Relaxed structures from a DFT study of Ti on Hf's site in HfZrO4 (Pc)

They can include metastable forms and reference structures, such as a clean host or a free molecule. Learned potentials proposed many of the starting structures, and made any amorphous part.

A periodic cell (Hf23O96TiZr24), relaxed in HSE06:
144
Lattice="-5.2703 -10.0914 5.0721 -5.2277 5.0457 -10.1443 5.2845 -5.0457 -10.1443" pbc="T T T"
Zr -0.091 -1.191 -17.751
O -1.441 -4.927 -16.539
O -1.364 0.102 -16.459
O -0.632 -2.338 -15.873
Hf -2.406 -6.199 -15.228
Ti 0.286 -3.775 -15.16
Hf -2.423 -1.204 -15.184
O -3.777 -5.214 -13.951
O -1.099 -4.811 -14.032
O -3.784 -0.184 -13.95
O -1.153 0.171 -13.941
O 0.723 -2.88 -13.485
O -4.51 -7.908 -13.411
O -1.883 -7.191 -13.408
O -4.517 -2.861 -13.418
O -1.903 -2.154 -13.372
Zr -2.741 -8.888 -12.674
Zr -5.378 -6.229 -12.673
Zr -0.111 -6.188 -12.72
Zr -2.744 -3.859 -12.684
Zr 2.515 -3.872 -12.677
Zr -0.119 -1.185 -12.667
Zr -2.748 1.18 -12.672
O -4.012 -10.29 -11.393
O -1.386 -9.906 -11.401
O -4.008 -5.231 -11.405
O 1.249 -5.228 -11.4
O -1.372 -4.856 -11.436
O 3.873 -4.865 -11.395
O -4.008 -0.19 -11.394
O -1.38 0.181 -11.399
O -3.321 -7.906 -10.866
O -5.96 -7.265 -10.886
O -0.691 -7.229 -10.885
O -3.318 -2.86 -10.866
O 1.915 -2.838 -10.903
O -5.956 -2.199 -10.885
O -0.691 -2.192 -10.868
O -3.318 2.19 -10.873
Hf -2.416 -6.219 -10.156
Hf -2.427 -11.26 -10.13
Hf -5.052 -8.923 -10.133
Hf 0.195 -8.902 -10.144
Hf 2.833 -6.227 -10.13
Hf -5.052 -3.865 -10.133
Hf 0.207 -3.87 -10.14
Hf -2.428 -1.176 -10.134
Hf -5.053 1.171 -10.142
O -3.803 -10.271 -8.865
O -1.179 -9.911 -8.876
O -3.802 -5.228 -8.879
O 1.463 -5.217 -8.872
O -6.428 -4.878 -8.876
O -1.175 -4.869 -8.893
O 4.094 -4.872 -8.864
O -6.429 0.18 -8.896
O -1.179 0.179 -8.867
O -3.801 -0.183 -8.845
O -7.159 -2.186 -8.355
O -4.528 2.187 -8.352
O -1.915 -12.268 -8.334
O -4.539 -7.914 -8.341
O 0.716 -7.904 -8.347
O -7.159 -7.232 -8.34
O -1.91 -7.222 -8.348
O 3.361 -7.222 -8.313
O -4.539 -2.861 -8.34
O 0.733 -2.868 -8.338
O -1.898 -2.184 -8.343
Zr -0.142 -11.274 -7.601
Zr -2.767 -8.9 -7.596
Zr 2.49 -8.922 -7.605
Zr -5.393 -6.229 -7.597
Zr -0.139 -6.226 -7.606
Zr -8.017 -3.854 -7.597
Zr -2.778 -3.857 -7.611
Zr 2.5 -3.873 -7.585
Zr -5.405 -1.155 -7.57
Zr -0.143 -1.189 -7.596
Zr -2.79 1.187 -7.57
O -4.033 -10.269 -6.325
O 1.195 -10.264 -6.33
O -1.413 -9.909 -6.327
O -9.282 -5.229 -6.322
O -4.026 -5.22 -6.331
O 1.225 -5.232 -6.328
O -6.657 -4.869 -6.329
O -1.403 -4.856 -6.339
O -4.106 -0.093 -6.268
O -1.421 0.173 -6.323
O -0.718 -12.287 -5.797
O -3.344 -7.893 -5.798
O 1.923 -7.903 -5.793
O -5.966 -7.235 -5.786
O -0.713 -7.237 -5.807
O 1.926 -2.864 -5.792
O -8.598 -2.845 -5.802
O -3.35 -2.824 -5.818
O -5.975 -2.209 -5.8
O -0.709 -2.189 -5.79
O -3.36 2.178 -5.742
Hf 0.19 -13.956 -5.067
Hf -2.447 -11.269 -5.067
Hf -5.075 -8.917 -5.059
Hf 0.177 -8.914 -5.068
Hf -7.702 -6.224 -5.061
Hf -2.443 -6.216 -5.072
Hf -5.072 -3.867 -5.068
Hf 0.181 -3.869 -5.072
Hf -2.461 -1.165 -5.053
O -3.816 -10.268 -3.798
O -1.187 -9.919 -3.801
O -9.074 -5.222 -3.791
O -3.818 -5.221 -3.804
O -6.449 -4.86 -3.801
O -1.19 -4.869 -3.809
O -3.803 -0.164 -3.79
O -1.182 0.178 -3.796
O -1.918 -12.284 -3.273
O -4.551 -7.911 -3.26
O -1.92 -7.229 -3.275
O -4.54 -2.853 -3.277
O 0.708 -2.874 -3.264
O -1.918 -2.177 -3.264
O -7.19 -7.222 -3.247
Zr -2.781 -8.906 -2.524
Zr -5.414 -6.228 -2.526
Zr -0.156 -6.231 -2.53
Zr -2.783 -3.86 -2.528
Zr -0.145 -1.188 -2.525
O -4.046 -10.277 -1.253
O -1.414 -9.919 -1.256
O -4.045 -5.224 -1.261
O -1.41 -4.864 -1.268
O -3.357 -7.899 -0.725
O -5.994 -7.245 -0.724
O -3.341 -2.859 -0.716
O -0.719 -2.194 -0.718
Hf -2.456 -11.269 0.009
Hf -5.084 -8.916 0.01
Hf -2.454 -6.22 0.004
O -3.827 -10.271 1.274
O -3.836 -5.229 1.266
O -4.567 -7.914 1.805

A periodic cell (Hf23O96TiZr24, charge -1, net moment 1 μB), relaxed in HSE06:
144
Lattice="-5.2703 -10.0914 5.0721 -5.2277 5.0457 -10.1443 5.2845 -5.0457 -10.1443" pbc="T T T"
Zr -0.096 -1.172 -17.733
O -1.367 -4.86 -16.474
O -1.388 0.18 -16.473
O -0.69 -2.182 -15.931
Hf -2.406 -6.222 -15.203
Hf 0.241 -3.841 -15.208
Hf -2.419 -1.175 -15.212
O -3.784 -5.219 -13.946
O -1.159 -4.865 -13.946
O -3.796 -0.181 -13.943
O -1.174 0.187 -13.95
O -4.515 -7.907 -13.419
O -1.892 -7.228 -13.4
O -4.518 -2.866 -13.405
O 0.727 -2.886 -13.379
O -1.892 -2.173 -13.408
Zr -5.371 -6.239 -12.665
Zr -0.126 -6.227 -12.674
Zr -2.745 -3.858 -12.672
Zr 2.511 -3.851 -12.674
Zr -0.111 -1.172 -12.689
Zr -2.75 1.183 -12.675
Zr -2.744 -8.939 -12.64
O -4.046 -10.226 -11.44
O -1.377 -9.928 -11.386
O -4.008 -5.222 -11.4
O 1.247 -5.23 -11.4
O -1.38 -4.86 -11.399
O 3.874 -4.865 -11.402
O -4.004 -0.183 -11.397
O -1.376 0.189 -11.404
O -3.321 -7.886 -10.861
O -5.948 -7.241 -10.865
O -0.691 -7.236 -10.862
O 1.943 -2.858 -10.857
O -3.316 -2.85 -10.86
O -5.946 -2.188 -10.865
O -0.688 -2.185 -10.86
O -3.323 2.197 -10.878
Ti -2.365 -11.297 -10.072
Hf -5.039 -8.94 -10.143
Hf 0.176 -8.938 -10.143
Hf -2.423 -6.222 -10.134
Hf 2.827 -6.228 -10.138
Hf -5.051 -3.867 -10.138
Hf 0.202 -3.867 -10.142
Hf -2.418 -1.164 -10.13
Hf -5.047 1.178 -10.132
O -3.821 -10.295 -8.881
O -3.803 -5.221 -8.874
O 1.452 -5.227 -8.873
O -6.429 -4.867 -8.876
O -1.173 -4.864 -8.872
O 4.084 -4.866 -8.873
O -3.797 -0.166 -8.861
O -6.432 0.179 -8.876
O -1.16 0.172 -8.875
O -1.182 -9.89 -8.85
O -1.908 -12.254 -8.341
O -4.529 -7.916 -8.337
O 0.715 -7.917 -8.334
O -7.164 -7.22 -8.334
O -1.912 -7.219 -8.329
O 3.341 -7.225 -8.334
O -4.535 -2.864 -8.333
O 0.721 -2.869 -8.335
O -7.161 -2.175 -8.336
O -1.907 -2.181 -8.333
O -4.541 2.187 -8.343
Zr -0.149 -11.266 -7.611
Zr -2.77 -8.942 -7.633
Zr 2.488 -8.908 -7.601
Zr -5.388 -6.235 -7.605
Zr -0.143 -6.239 -7.601
Zr -8.025 -3.859 -7.606
Zr -2.765 -3.863 -7.598
Zr 2.489 -3.866 -7.601
Zr -5.389 -1.174 -7.594
Zr -0.138 -1.182 -7.601
Zr -2.769 1.225 -7.553
O -4.018 -10.279 -6.329
O 1.23 -10.276 -6.33
O -1.396 -9.907 -6.321
O -9.281 -5.225 -6.335
O -4.027 -5.231 -6.33
O 1.224 -5.229 -6.329
O -6.65 -4.858 -6.332
O -1.403 -4.866 -6.327
O -4.027 -0.185 -6.316
O -1.399 0.163 -6.328
O -0.708 -12.284 -5.798
O -3.331 -7.906 -5.795
O 1.917 -7.902 -5.794
O -5.958 -7.236 -5.804
O -0.702 -7.233 -5.783
O -8.588 -2.853 -5.801
O -3.336 -2.858 -5.793
O 1.918 -2.855 -5.792
O -5.959 -2.191 -5.79
O -0.71 -2.198 -5.793
O -3.348 2.214 -5.806
Hf 0.193 -13.959 -5.064
Hf -2.435 -11.266 -5.064
Hf -5.062 -8.912 -5.065
Hf 0.186 -8.921 -5.066
Hf -7.694 -6.217 -5.076
Hf -2.447 -6.23 -5.066
Hf -5.071 -3.876 -5.061
Hf 0.182 -3.873 -5.067
Hf -2.444 -1.178 -5.064
O -3.81 -10.272 -3.801
O -1.184 -9.918 -3.796
O -9.067 -5.225 -3.815
O -3.816 -5.221 -3.803
O -6.447 -4.869 -3.799
O -1.19 -4.868 -3.8
O -3.809 -0.177 -3.797
O -1.189 0.179 -3.801
O -1.92 -12.271 -3.26
O -4.541 -7.914 -3.265
O -7.173 -7.233 -3.3
O -1.917 -7.224 -3.259
O -4.547 -2.865 -3.265
O 0.707 -2.869 -3.266
O -1.919 -2.181 -3.262
Zr -2.78 -8.909 -2.526
Zr -5.433 -6.238 -2.502
Zr -0.15 -6.227 -2.528
Zr -2.784 -3.865 -2.525
Zr -0.151 -1.182 -2.528
O -4.04 -10.273 -1.258
O -1.409 -9.907 -1.254
O -4.032 -5.237 -1.256
O -1.406 -4.862 -1.257
O -5.992 -7.271 -0.758
O -3.343 -7.904 -0.717
O -3.355 -2.861 -0.72
O -0.722 -2.193 -0.723
Hf -2.452 -11.269 0.004
Hf -5.094 -8.908 0
Hf -2.454 -6.219 0.005
O -3.83 -10.274 1.27
O -3.838 -5.228 1.267
O -4.566 -7.911 1.801

A periodic cell (Hf23O96TiZr24, charge -2, net moment 2 μB), relaxed in HSE06:
144
Lattice="-5.2703 -10.0914 5.0721 -5.2277 5.0457 -10.1443 5.2845 -5.0457 -10.1443" pbc="T T T"
Zr -0.098 -1.171 -17.734
O -1.367 -4.861 -16.474
O -1.396 0.181 -16.475
O -0.693 -2.179 -15.928
Hf -2.408 -6.225 -15.202
Hf 0.241 -3.852 -15.211
Hf -2.423 -1.175 -15.215
O -1.203 0.2 -13.956
O -3.788 -5.221 -13.946
O -1.17 -4.871 -13.938
O -3.808 -0.187 -13.945
O -4.513 -7.907 -13.415
O -1.894 -7.23 -13.391
O -4.52 -2.87 -13.4
O 0.722 -2.884 -13.379
O -1.896 -2.169 -13.407
Zr -5.371 -6.241 -12.667
Zr -0.129 -6.228 -12.664
Zr -2.745 -3.859 -12.673
Zr 2.508 -3.844 -12.672
Zr -0.115 -1.16 -12.696
Zr -2.755 1.184 -12.683
Zr -2.739 -8.95 -12.635
O -4.063 -10.204 -11.456
O -1.28 -9.82 -11.428
O -4.007 -5.221 -11.403
O 1.247 -5.232 -11.395
O 3.878 -4.862 -11.4
O -1.382 -4.85 -11.396
O -3.999 -0.186 -11.4
O -1.377 0.192 -11.411
O -3.314 -7.883 -10.856
O -5.949 -7.235 -10.864
O -3.313 -2.848 -10.859
O -5.938 -2.181 -10.862
O -0.685 -2.182 -10.854
O -3.329 2.196 -10.89
O -0.671 -7.197 -10.824
O 1.946 -2.868 -10.832
Ti -2.39 -11.254 -10.093
Hf -5.043 -8.937 -10.14
Hf 0.18 -8.944 -10.147
Hf -2.419 -6.223 -10.127
Hf 2.825 -6.226 -10.139
Hf -5.049 -3.865 -10.142
Hf 0.2 -3.866 -10.14
Hf -2.415 -1.159 -10.13
Hf -5.045 1.178 -10.136
O -3.892 -10.266 -8.854
O -3.805 -5.208 -8.878
O 1.45 -5.227 -8.872
O -6.433 -4.861 -8.884
O -1.176 -4.853 -8.866
O 4.08 -4.863 -8.872
O -3.8 -0.163 -8.864
O -6.437 0.182 -8.878
O -1.149 0.16 -8.884
O -1.182 -9.834 -8.817
O -4.528 -7.888 -8.351
O -4.547 2.192 -8.354
O 0.724 -7.907 -8.32
O -7.171 -7.214 -8.337
O -1.924 -7.199 -8.311
O 3.338 -7.223 -8.334
O -4.539 -2.864 -8.331
O 0.714 -2.874 -8.325
O -7.162 -2.172 -8.333
O -1.914 -2.18 -8.33
O -1.875 -12.276 -8.237
Zr -0.174 -11.269 -7.616
Zr -2.775 -8.953 -7.643
Zr 2.481 -8.91 -7.601
Zr -5.392 -6.228 -7.612
Zr -0.149 -6.242 -7.602
Zr -8.031 -3.857 -7.614
Zr -2.766 -3.862 -7.596
Zr 2.485 -3.866 -7.601
Zr -5.393 -1.174 -7.599
Zr -0.141 -1.181 -7.602
Zr -2.778 1.236 -7.537
O -4.017 -10.283 -6.318
O 1.234 -10.277 -6.329
O -1.398 -9.9 -6.307
O -9.282 -5.224 -6.342
O -4.031 -5.234 -6.333
O 1.22 -5.229 -6.329
O -6.652 -4.856 -6.345
O -1.408 -4.868 -6.323
O -4.033 -0.229 -6.317
O -1.404 0.146 -6.335
O -3.328 -7.907 -5.799
O 1.917 -7.906 -5.787
O -5.959 -7.239 -5.821
O -0.697 -7.229 -5.773
O -8.583 -2.858 -5.8
O -3.334 -2.872 -5.783
O 1.915 -2.857 -5.787
O -5.963 -2.194 -5.786
O -0.714 -2.204 -5.792
O -3.381 2.145 -5.823
O -0.686 -12.265 -5.748
Hf 0.196 -13.958 -5.06
Hf -2.433 -11.268 -5.062
Hf -5.058 -8.908 -5.063
Hf 0.184 -8.928 -5.069
Hf -7.694 -6.218 -5.088
Hf -2.452 -6.234 -5.067
Hf -5.076 -3.881 -5.061
Hf 0.176 -3.876 -5.069
Hf -2.453 -1.18 -5.065
O -3.807 -10.276 -3.796
O -1.185 -9.913 -3.79
O -9.069 -5.233 -3.821
O -3.819 -5.217 -3.809
O -6.463 -4.882 -3.823
O -1.195 -4.866 -3.8
O -3.821 -0.184 -3.797
O -1.192 0.176 -3.807
O -4.522 -7.906 -3.284
O -7.167 -7.253 -3.335
O -1.914 -7.22 -3.256
O -4.554 -2.87 -3.259
O 0.698 -2.872 -3.267
O -1.924 -2.181 -3.257
O -1.927 -12.265 -3.242
Zr -2.78 -8.907 -2.528
Zr -5.45 -6.24 -2.494
Zr -0.149 -6.226 -2.531
Zr -2.786 -3.872 -2.527
Zr -0.156 -1.179 -2.531
O -4.041 -10.276 -1.261
O -1.404 -9.905 -1.256
O -4.001 -5.258 -1.257
O -1.395 -4.857 -1.259
O -5.957 -7.307 -0.818
O -3.32 -7.921 -0.709
O -3.351 -2.862 -0.723
O -0.722 -2.189 -0.721
Hf -2.453 -11.265 -0.001
Hf -5.098 -8.906 -0.005
Hf -2.456 -6.219 0
O -3.832 -10.283 1.27
O -3.842 -5.225 1.262
O -4.554 -7.909 1.79

A periodic cell (Hf23O96TiZr24), relaxed in DD-r2SCAN (20.5% exact exchange):
144
Lattice="-5.2573 -10.0683 5.0593 -5.2122 5.0342 -10.1186 5.2723 -5.0342 -10.1186" pbc="T T T"
Zr -0.087 -1.187 -17.704
O -1.402 -4.888 -16.475
O -1.348 0.111 -16.416
O -0.628 -2.321 -15.822
Hf -2.393 -6.18 -15.187
Ti 0.27 -3.785 -15.133
Hf -2.412 -1.197 -15.146
O -1.105 -4.792 -13.988
O -3.772 -5.21 -13.916
O -3.78 -0.19 -13.916
O -1.154 0.177 -13.908
O -4.504 -7.901 -13.364
O -1.885 -7.163 -13.363
O -4.512 -2.867 -13.37
O 0.712 -2.886 -13.441
O -1.905 -2.139 -13.328
Zr -0.108 -6.175 -12.682
Zr 2.506 -3.863 -12.651
Zr -2.73 -8.869 -12.64
Zr -5.36 -6.212 -12.641
Zr -2.732 -3.851 -12.65
Zr -0.113 -1.186 -12.637
Zr -2.736 1.176 -12.639
O -3.991 -10.269 -11.363
O -1.372 -9.881 -11.37
O -3.987 -5.222 -11.374
O 1.257 -5.219 -11.371
O -1.359 -4.841 -11.401
O 3.872 -4.848 -11.367
O -3.987 -0.192 -11.364
O -1.366 0.185 -11.369
O 1.915 -2.835 -10.864
O -3.307 -7.891 -10.824
O -5.939 -7.242 -10.843
O -0.683 -7.209 -10.841
O -3.303 -2.856 -10.824
O -5.934 -2.188 -10.84
O -0.684 -2.183 -10.826
O -3.304 2.182 -10.831
Hf -2.421 -11.237 -10.105
Hf -5.038 -8.904 -10.107
Hf 0.198 -8.885 -10.115
Hf -2.409 -6.202 -10.127
Hf 2.828 -6.207 -10.106
Hf -5.037 -3.858 -10.108
Hf 0.208 -3.863 -10.113
Hf -2.419 -1.17 -10.108
Hf -5.037 1.167 -10.115
O -1.181 -9.882 -8.855
O -3.798 -5.223 -8.857
O 1.453 -5.213 -8.852
O -6.418 -4.856 -8.854
O -1.177 -4.85 -8.869
O -6.418 0.189 -8.869
O -3.799 -10.255 -8.846
O 4.077 -4.852 -8.844
O -3.796 -0.189 -8.826
O -1.181 0.187 -8.846
O -1.915 -12.228 -8.301
O -4.532 -7.906 -8.308
O 0.71 -7.898 -8.31
O -7.145 -7.203 -8.307
O -1.909 -7.194 -8.313
O 3.345 -7.193 -8.282
O -4.532 -2.865 -8.307
O 0.726 -2.872 -8.305
O -7.147 -2.164 -8.316
O -1.899 -2.167 -8.31
O -4.522 2.172 -8.321
Zr -0.137 -11.245 -7.581
Zr -2.757 -8.882 -7.578
Zr 2.491 -8.899 -7.582
Zr -5.375 -6.212 -7.577
Zr -0.135 -6.211 -7.584
Zr -2.766 -3.85 -7.59
Zr 2.496 -3.864 -7.566
Zr -7.993 -3.846 -7.576
Zr -5.384 -1.153 -7.552
Zr -0.139 -1.184 -7.577
Zr -2.778 1.184 -7.551
O -4.011 -10.249 -6.309
O 1.213 -10.245 -6.313
O -1.395 -9.882 -6.31
O -9.247 -5.219 -6.305
O -4.005 -5.212 -6.312
O 1.234 -5.224 -6.309
O -6.629 -4.853 -6.311
O -1.389 -4.842 -6.319
O -4.079 -0.103 -6.255
O -1.405 0.177 -6.306
O -0.709 -12.252 -5.767
O -3.329 -7.879 -5.769
O 1.922 -7.888 -5.763
O -5.945 -7.214 -5.757
O -0.705 -7.215 -5.774
O 1.926 -2.861 -5.763
O -8.569 -2.841 -5.771
O -3.336 -2.823 -5.788
O -5.953 -2.196 -5.77
O -0.702 -2.18 -5.761
O -3.353 2.167 -5.716
Hf 0.19 -13.925 -5.053
Hf -2.439 -11.241 -5.055
Hf 0.179 -8.896 -5.054
Hf -2.436 -6.2 -5.057
Hf -5.057 -3.86 -5.054
Hf 0.182 -3.862 -5.056
Hf -5.06 -8.899 -5.047
Hf -7.68 -6.206 -5.048
Hf -2.453 -1.159 -5.041
O -3.813 -10.252 -3.791
O -1.191 -9.887 -3.793
O -9.056 -5.216 -3.785
O -3.815 -5.216 -3.795
O -6.438 -4.841 -3.792
O -1.194 -4.849 -3.799
O -3.806 -0.172 -3.787
O -1.188 0.186 -3.79
O -1.92 -12.243 -3.254
O -1.923 -7.2 -3.253
O -4.537 -2.859 -3.256
O -4.546 -7.904 -3.24
O -7.177 -7.193 -3.228
O 0.699 -2.877 -3.243
O -1.922 -2.159 -3.244
Zr -2.772 -8.887 -2.518
Zr -5.397 -6.212 -2.519
Zr -0.153 -6.215 -2.522
Zr -2.774 -3.852 -2.52
Zr -0.145 -1.181 -2.518
O -1.4 -9.891 -1.251
O -4.025 -5.217 -1.254
O -1.397 -4.848 -1.26
O -4.025 -10.256 -1.248
O -3.344 -7.884 -0.708
O -5.976 -7.226 -0.709
O -3.329 -2.855 -0.699
O -0.713 -2.183 -0.703
Hf -2.449 -11.24 0.009
Hf -5.071 -8.899 0.01
Hf -2.448 -6.202 0.006
O -3.826 -10.254 1.269
O -3.832 -5.222 1.263
O -4.562 -7.906 1.812

A periodic cell (Hf23O96TiZr24, charge -1, net moment 1 μB), relaxed in DD-r2SCAN (20.5% exact exchange):
144
Lattice="-5.2573 -10.0683 5.0593 -5.2122 5.0342 -10.1186 5.2723 -5.0342 -10.1186" pbc="T T T"
Zr -0.091 -1.169 -17.688
O -1.352 -4.845 -16.433
O -1.37 0.184 -16.431
O -0.683 -2.174 -15.878
Hf -2.399 -6.205 -15.167
Hf 0.241 -3.836 -15.171
Hf -2.411 -1.17 -15.175
O -3.782 -5.215 -13.914
O -1.163 -4.846 -13.914
O -3.792 -0.188 -13.912
O -1.177 0.193 -13.918
O -4.51 -7.901 -13.374
O -1.894 -7.2 -13.356
O -4.514 -2.872 -13.361
O -1.894 -2.156 -13.363
O 0.718 -2.889 -13.338
Zr -0.109 -1.168 -12.657
Zr -2.734 -8.918 -12.611
Zr -5.355 -6.223 -12.634
Zr -0.123 -6.21 -12.643
Zr -2.736 -3.851 -12.642
Zr 2.507 -3.842 -12.644
Zr -2.74 1.179 -12.645
O -4.019 -10.214 -11.404
O -1.361 -9.896 -11.362
O -3.988 -5.215 -11.372
O 1.253 -5.221 -11.371
O -1.367 -4.844 -11.371
O 3.874 -4.849 -11.373
O -3.984 -0.187 -11.369
O -1.363 0.192 -11.376
O -3.307 -7.873 -10.822
O -5.928 -7.221 -10.825
O -0.684 -7.214 -10.821
O 1.941 -2.855 -10.817
O -3.303 -2.848 -10.82
O -5.926 -2.179 -10.825
O -0.682 -2.176 -10.819
O -3.31 2.188 -10.839
Ti -2.369 -11.264 -10.054
Hf -5.024 -8.923 -10.118
Hf 0.176 -8.919 -10.118
Hf -2.416 -6.205 -10.11
Hf 2.82 -6.211 -10.113
Hf -5.038 -3.86 -10.114
Hf 0.203 -3.86 -10.117
Hf -2.412 -1.16 -10.106
Hf -5.034 1.173 -10.109
O -3.818 -10.276 -8.859
O -3.801 -5.216 -8.856
O 1.441 -5.222 -8.855
O -6.42 -4.847 -8.858
O -1.178 -4.845 -8.853
O 4.066 -4.848 -8.854
O -6.423 0.186 -8.857
O -1.166 0.18 -8.855
O -1.187 -9.86 -8.835
O -3.795 -0.174 -8.843
O -1.912 -12.214 -8.308
O -4.526 -7.908 -8.307
O 0.707 -7.91 -8.302
O -7.153 -7.192 -8.303
O -1.915 -7.191 -8.298
O 3.326 -7.196 -8.303
O -4.531 -2.869 -8.303
O 0.712 -2.874 -8.303
O -7.15 -2.159 -8.305
O -1.91 -2.164 -8.302
O -4.536 2.17 -8.314
Zr -0.149 -11.239 -7.594
Zr -2.761 -8.921 -7.614
Zr 2.483 -8.889 -7.583
Zr -5.373 -6.219 -7.588
Zr -0.14 -6.222 -7.583
Zr -8.002 -3.852 -7.588
Zr -2.756 -3.855 -7.58
Zr 2.485 -3.859 -7.583
Zr -5.374 -1.17 -7.577
Zr -0.136 -1.177 -7.583
Zr -2.759 1.219 -7.538
O -4 -10.258 -6.312
O 1.235 -10.257 -6.315
O -1.384 -9.879 -6.306
O -9.248 -5.217 -6.319
O -4.008 -5.223 -6.315
O 1.23 -5.221 -6.314
O -1.39 -4.851 -6.312
O -6.624 -4.843 -6.318
O -4.007 -0.191 -6.302
O -1.387 0.167 -6.312
O -0.702 -12.252 -5.77
O -3.319 -7.892 -5.767
O 1.916 -7.888 -5.766
O -5.94 -7.215 -5.778
O -0.696 -7.212 -5.756
O -8.562 -2.851 -5.774
O -3.324 -2.856 -5.765
O 1.916 -2.853 -5.766
O -5.94 -2.181 -5.763
O -0.704 -2.189 -5.766
O -3.339 2.203 -5.783
Hf 0.192 -13.929 -5.052
Hf -2.43 -11.238 -5.053
Hf -5.051 -8.894 -5.053
Hf 0.185 -8.903 -5.055
Hf -7.674 -6.201 -5.064
Hf -2.441 -6.213 -5.054
Hf -5.058 -3.869 -5.05
Hf 0.181 -3.867 -5.056
Hf -2.439 -1.173 -5.052
O -3.809 -10.257 -3.795
O -1.19 -9.887 -3.791
O -9.052 -5.221 -3.807
O -3.815 -5.218 -3.797
O -6.439 -4.85 -3.795
O -1.196 -4.849 -3.794
O -3.809 -0.184 -3.791
O -1.194 0.187 -3.796
O -7.162 -7.205 -3.284
O -1.923 -12.232 -3.242
O -4.538 -7.907 -3.247
O -1.921 -7.196 -3.241
O -4.543 -2.87 -3.247
O 0.696 -2.874 -3.248
O -1.923 -2.164 -3.244
Zr -2.773 -8.89 -2.521
Zr -5.418 -6.221 -2.498
Zr -0.149 -6.211 -2.523
Zr -2.776 -3.858 -2.52
Zr -0.15 -1.178 -2.524
O -4.022 -10.253 -1.256
O -1.397 -9.881 -1.252
O -4.013 -5.229 -1.254
O -1.394 -4.847 -1.254
O -3.332 -7.89 -0.702
O -5.974 -7.247 -0.744
O -3.343 -2.858 -0.706
O -0.717 -2.183 -0.709
Hf -2.447 -11.24 0.003
Hf -5.084 -8.887 -0.002
Hf -2.45 -6.202 0.004
O -3.829 -10.258 1.263
O -3.837 -5.223 1.259
O -4.563 -7.904 1.807
